Relaxed crystal structures

ScVMoO7 (R3m), relaxed in r2SCAN+rVV10:
{"group": "R3m", "cell": {"a": 5.578, "c": 15.329}, "sites": [["Sc", "3a", 0, 0, 0], ["V", "3a", 0, 0, 0.4629], ["Mo", "3a", 0, 0, 0.2022], ["O", "3a", 0, 0, 0.566], ["O", "9b", 0.1554, 0.8446, 0.0993], ["O", "9b", 0.1707, 0.8293, 0.9191]]}

ScVMoO7 (P-1), relaxed in r2SCAN+rVV10:
{"group": "P-1", "cell": {"a": 5.7, "b": 6.802, "c": 7.94, "alpha": 97.09, "beta": 88.96, "gamma": 98.34}, "sites": [["Sc", "2i", 0.8306, 0.2963, 0.4105], ["V", "2i", 0.3107, 0.2514, 0.6697], ["Mo", "2i", 0.3294, 0.1885, 0.1032], ["O", "2i", 0.1088, 0.3842, 0.5883], ["O", "2i", 0.0877, 0.2588, 0.2225], ["O", "2i", 0.5808, 0.3261, 0.5996], ["O", "2i", 0.7674, -0.0117, 0.4015], ["O", "2i", 0.5834, 0.296, 0.224], ["O", "2i", 0.3067, 0.2859, 0.8968], ["O", "2i", 0.2994, 0.9328, 0.0876]]}

ScVMoO7 (Pnma), relaxed in r2SCAN+rVV10:
{"group": "Pnma", "cell": {"a": 13.895, "b": 5.731, "c": 9.244}, "sites": [["Sc", "4c", 0.8376, 0.25, 0.8583], ["Mo", "4c", 0.02, 0.75, 0.8008], ["V", "4c", 0.6867, 0.75, 0.9601], ["O", "4c", 0.1175, 0.75, 0.9193], ["O", "4c", 0.064, 0.75, 0.614], ["O", "4c", 0.6816, 0.75, 0.1404], ["O", "8d", 0.9507, 0.5016, 0.8316], ["O", "8d", 0.7426, 0.5108, 0.9]]}

ScVMoO7 (Pnma), relaxed in r2SCAN+rVV10:
{"group": "Pnma", "cell": {"a": 13.683, "b": 5.457, "c": 8.622}, "sites": [["Sc", "4c", 0.1156, 0.25, 0.2666], ["Mo", "4c", 0.1411, 0.75, 0.5624], ["V", "4c", 0.0116, 0.25, 0.9379], ["O", "4c", 0.0314, 0.75, 0.6682], ["O", "4c", 0.2435, 0.75, 0.6872], ["O", "4c", 0.0814, 0.25, 0.7922], ["O", "8d", 0.1453, 0.4974, 0.4375], ["O", "8d", 0.0691, 0.4874, 0.0859]]}

ScVMoO7 (P21/c), relaxed in r2SCAN+rVV10:
{"group": "P2_1/c", "cell": {"a": 7.806, "b": 5.677, "c": 14.884, "beta": 115.26}, "sites": [["Sc", "4e", 1.0372, 0.8634, 0.9137], ["V", "4e", 0.7231, 0.3507, 0.8517], ["Mo", "4e", 0.264, 0.3825, 0.8583], ["O", "4e", 0.8656, 0.1275, 0.9306], ["O", "4e", 0.2312, 0.1317, 0.9163], ["O", "4e", 0.8389, 0.6084, 0.889], ["O", "4e", 0.6939, 0.292, 0.7406], ["O", "4e", 0.2506, 0.6203, 0.9312], ["O", "4e", 0.4909, 0.3534, 0.8532], ["O", "4e", 0.0735, 0.3915, 0.7412]]}

ScVMoO7 (P21/c), relaxed in r2SCAN+rVV10:
{"group": "P2_1/c", "cell": {"a": 7.964, "b": 5.709, "c": 13.44, "beta": 96.33}, "sites": [["Sc", "4e", 0.9096, 0.8651, 0.8989], ["V", "4e", 0.169, 0.361, 0.8752], ["Mo", "4e", 0.6063, 0.3747, 0.8478], ["O", "4e", 0.0888, 0.1304, 0.9406], ["O", "4e", 0.7262, 0.1235, 0.8819], ["O", "4e", 0.0967, 0.6126, 0.9145], ["O", "4e", 0.9002, 0.8322, 0.7452], ["O", "4e", 0.7205, 0.6171, 0.9008], ["O", "4e", 0.3952, 0.3679, 0.8932], ["O", "4e", 0.5896, 0.4027, 0.721]]}

ScVMoO7 (P-1), relaxed in r2SCAN+rVV10:
{"group": "P-1", "cell": {"a": 5.62, "b": 6.786, "c": 7.884, "alpha": 88.67, "beta": 93.84, "gamma": 94.1}, "sites": [["Sc", "2i", 0.8464, 0.3134, 0.3975], ["Mo", "2i", 0.3549, 0.2142, 0.6884], ["V", "2i", 0.3347, 0.2071, 0.1378], ["O", "2i", 0.1242, 0.3706, 0.5945], ["O", "2i", 0.0887, 0.2653, 0.2316], ["O", "2i", 0.6069, 0.3235, 0.5976], ["O", "2i", 0.7525, 0.0048, 0.4109], ["O", "2i", 0.5733, 0.3463, 0.2191], ["O", "2i", 0.2903, 0.2492, 0.9108], ["O", "2i", 0.3867, 0.9728, 0.1804]]}

ScVMoO7 (P21/c), relaxed in r2SCAN+rVV10:
{"group": "P2_1/c", "cell": {"a": 8.016, "b": 5.712, "c": 14.73, "beta": 115.83}, "sites": [["Sc", "4e", 0.0205, 0.8717, 0.9024], ["Mo", "4e", 0.6948, 0.372, 0.8708], ["V", "4e", 0.2464, 0.3743, 0.8716], ["O", "4e", 0.8613, 0.1374, 0.9324], ["O", "4e", 0.2132, 0.1199, 0.9158], ["O", "4e", 0.809, 0.6414, 0.893], ["O", "4e", 0.6207, 0.3201, 0.7463], ["O", "4e", 0.2002, 0.5953, 0.9354], ["O", "4e", 0.4818, 0.381, 0.889], ["O", "4e", 0.0997, 0.3956, 0.7496]]}

ScVMoO7 (P-1), relaxed in r2SCAN+rVV10:
{"group": "P-1", "cell": {"a": 7.944, "b": 5.689, "c": 7.449, "alpha": 102.01, "beta": 116.15, "gamma": 88.23}, "sites": [["Sc", "2i", 0.0254, 0.8189, 0.8054], ["Mo", "2i", 0.6932, 0.3132, 0.7313], ["V", "2i", 0.2477, 0.2896, 0.7478], ["O", "2i", 0.8673, 0.111, 0.8602], ["O", "2i", 0.2341, 0.0587, 0.8473], ["O", "2i", 0.8013, 0.595, 0.772], ["O", "2i", 0.6187, 0.1943, 0.479], ["O", "2i", 0.1973, 0.5434, 0.8777], ["O", "2i", 0.4773, 0.336, 0.7661], ["O", "2i", 0.0865, 0.2411, 0.5033]]}
